Relaxed structures from a DFT study of Be on In's site at the coherent twin boundary on (111) in InP (F-43m); a rotation twin

They can include metastable forms, forms that only their symmetry keeps from distorting, and reference structures, such as a clean host or a free molecule. Many lattices were held, and may come from another functional. Learned potentials proposed many of the starting structures, and made any amorphous part.

A periodic cell with the fault and a point defect at one site (1 Be, 119 In and 120 P atoms, charge -1), relaxed in r2SCAN:
240
Lattice="12.6145 -7.283 0 0 14.566 0 0 0 34.3467" pbc="T T T"
P -0.001 0.003 2.251
P 6.309 -3.64 2.56
P 10.52 -3.648 2.553
P 4.192 0.001 2.553
P 8.409 0.003 2.56
P 2.095 3.635 2.554
P 6.305 3.643 2.56
P 10.516 3.656 2.554
P 0 7.288 2.56
P 4.205 7.286 2.56
P 8.422 7.284 2.553
P 2.097 10.939 2.553
In 2.026 -1.167 3.33
In 0 2.343 3.33
In 10.588 6.116 3.33
In 8.417 -4.856 3.402
In 6.296 -1.207 3.399
In 10.514 -1.222 3.399
In 4.198 2.426 3.403
In 8.418 2.438 3.399
In 2.1 6.061 3.399
In 6.318 6.076 3.399
In 0 9.722 3.403
In 4.196 9.722 3.399
P 2.084 -1.201 5.932
P -0.001 2.409 5.932
P 10.53 6.082 5.932
P 8.411 -4.855 5.985
P 6.304 -1.209 5.982
P 10.51 -1.216 5.982
P 4.202 2.428 5.985
P 8.413 2.431 5.982
P 2.103 6.067 5.982
P 6.31 6.074 5.982
P -0.001 9.715 5.985
P 4.2 9.714 5.982
In 10.521 -6.072 6.83
In 4.184 -2.414 6.813
In 8.406 -2.427 6.84
In 2.093 1.211 6.829
In 6.307 1.22 6.84
In 10.515 1.214 6.84
In 0 4.833 6.813
In 4.208 4.855 6.84
In 8.43 4.869 6.813
In 2.099 8.497 6.84
In 6.307 8.503 6.84
In 0 12.151 6.829
P 10.513 -6.07 9.422
P 4.197 -2.423 9.41
P 8.407 -2.427 9.429
P 2.1 1.213 9.422
P 6.308 1.216 9.429
P 10.512 1.212 9.429
P -0.001 4.848 9.41
P 4.206 4.856 9.429
P 8.416 4.86 9.41
P 2.101 8.495 9.429
P 6.305 8.499 9.429
P -0.001 12.14 9.422
In 8.41 -4.856 10.281
In 2.1 -1.213 10.282
In 6.3 -1.215 10.278
In 10.515 -1.218 10.278
In -0.001 2.426 10.282
In 4.202 2.427 10.28
In 8.411 2.433 10.278
In 2.098 6.065 10.278
In 6.312 6.068 10.278
In 10.513 6.07 10.282
In -0.001 9.713 10.281
In 4.202 9.717 10.278
P 6.305 -1.216 12.86
P 10.513 -1.217 12.86
P 0 2.426 12.863
P 4.203 2.426 12.863
P 8.41 2.428 12.86
P 2.1 6.066 12.86
P 6.309 6.067 12.86
P 10.512 6.068 12.863
P 0 9.71 12.863
P 4.204 9.711 12.86
P 8.41 9.709 12.863
P 2.102 13.351 12.863
In 10.512 -3.643 13.724
In 4.204 -0.001 13.724
In 8.409 -0.001 13.717
In 2.102 3.64 13.724
In 6.306 3.64 13.723
In 10.511 3.64 13.724
In -0.001 7.282 13.723
In 4.204 7.282 13.717
In 8.409 7.281 13.724
In 2.102 10.923 13.724
In 6.307 10.923 13.723
In -0.001 14.565 13.723
P 10.512 -3.644 16.304
P 4.205 -0.003 16.304
P 8.41 -0.003 16.299
P 2.102 3.639 16.304
P 6.307 3.639 16.303
P 10.512 3.639 16.304
P 0 7.281 16.303
P 4.205 7.28 16.299
P 8.409 7.28 16.304
P 2.103 10.922 16.304
P 6.308 10.922 16.303
P 0 14.563 16.303
In 8.409 -2.429 17.167
In 2.102 1.211 17.167
In 6.308 1.211 17.167
In 10.511 1.211 17.167
In 0 4.853 17.167
In 4.205 4.854 17.167
In 8.409 4.852 17.167
In 2.103 8.494 17.167
In 6.306 8.494 17.167
In 10.512 8.494 17.167
In 0 12.136 17.167
In 4.205 12.135 17.167
P 8.411 -2.429 19.745
P 2.103 1.211 19.744
P 6.309 1.21 19.745
P 10.512 1.211 19.745
P 0.001 4.853 19.744
P 4.205 4.853 19.745
P 8.41 4.852 19.744
P 2.104 8.494 19.745
P 6.307 8.493 19.745
P 10.513 8.494 19.744
P 0.001 12.136 19.744
P 4.206 12.135 19.744
In 6.307 -1.218 20.613
In 10.514 -1.217 20.613
In 0.001 2.425 20.61
In 4.205 2.425 20.609
In 8.41 2.426 20.613
In 2.102 6.066 20.613
In 6.308 6.065 20.613
In 10.512 6.066 20.61
In 0.001 9.708 20.609
In 4.206 9.709 20.613
In 8.41 9.708 20.609
In 2.103 13.349 20.61
P 6.308 -1.219 23.187
P 10.516 -1.215 23.187
P 0.001 2.426 23.184
P 4.204 2.425 23.183
P 8.409 2.428 23.187
P 2.101 6.068 23.187
P 6.309 6.064 23.187
P 10.513 6.067 23.184
P 0.001 9.71 23.183
P 4.208 9.71 23.187
P 8.412 9.708 23.183
P 2.104 13.35 23.184
In 10.513 -3.644 24.058
In 4.205 -0.002 24.058
In 8.411 -0.002 24.054
In 2.103 3.638 24.058
In 6.303 3.636 24.064
In 10.514 3.64 24.058
In 0.001 7.287 24.064
In 4.206 7.281 24.054
In 8.411 7.281 24.058
In 2.103 10.923 24.058
In 6.313 10.919 24.064
In 0.001 14.564 24.055
P 6.323 -3.65 26.644
P 10.516 -3.642 26.637
P 0.001 -0.001 26.631
P 4.205 -0.003 26.636
P 8.411 -0.001 26.63
P 2.101 3.641 26.637
P 6.294 3.633 26.644
P 10.512 3.643 26.637
P 0.001 7.299 26.644
P 4.206 7.282 26.631
P 8.412 7.28 26.637
P 2.105 10.926 26.637
In 8.427 -4.865 27.526
In 2.101 -1.213 27.508
In 6.31 -1.217 27.498
In 10.515 -1.211 27.498
In 0.001 2.424 27.507
In 4.19 2.418 27.526
In 8.407 2.427 27.498
In 2.102 6.072 27.498
In 6.307 6.065 27.498
In 10.516 6.071 27.508
In 0.001 9.729 27.526
In 4.21 9.71 27.498
P 8.449 -4.876 30.101
P 2.097 -1.209 30.072
P 6.313 -1.217 30.066
P 10.515 -1.206 30.066
P 0.001 2.422 30.072
P 4.167 2.407 30.101
P 8.404 2.427 30.066
P 2.102 6.077 30.066
P 6.304 6.066 30.066
P 10.519 6.074 30.072
P 4.212 9.71 30.066
P 0.001 9.757 30.101
In 4.199 -2.422 30.924
In 8.416 -2.435 30.928
In 6.297 1.215 30.928
In 10.518 1.225 30.928
In 0.001 4.85 30.924
In 4.2 4.848 30.928
In 8.417 4.86 30.924
In 2.098 8.508 30.928
In 6.319 8.498 30.928
In 10.553 -6.091 31.025
In 2.063 1.192 31.025
In 0.001 12.186 31.025
P 8.446 -2.451 33.499
P 4.201 -2.422 33.492
P 6.266 1.198 33.499
P 10.517 1.262 33.499
P 4.168 4.832 33.499
P 0 4.853 33.492
P 8.414 4.861 33.492
P 2.098 8.544 33.499
P 6.349 8.481 33.499
P 10.762 -6.211 33.589
P 1.853 1.073 33.589
P 0 12.429 33.589
In 10.548 -3.743 34.319
In 6.31 -3.64 34.327
Be 0.002 0.003 34.337
In 4.096 0.023 34.319
In 8.41 0.003 34.329
In 2.066 3.54 34.319
In 6.305 3.643 34.327
In 10.584 3.728 34.319
In 0 7.289 34.327
In 4.205 7.286 34.329
In 8.519 7.307 34.319
In 2.031 11.011 34.319
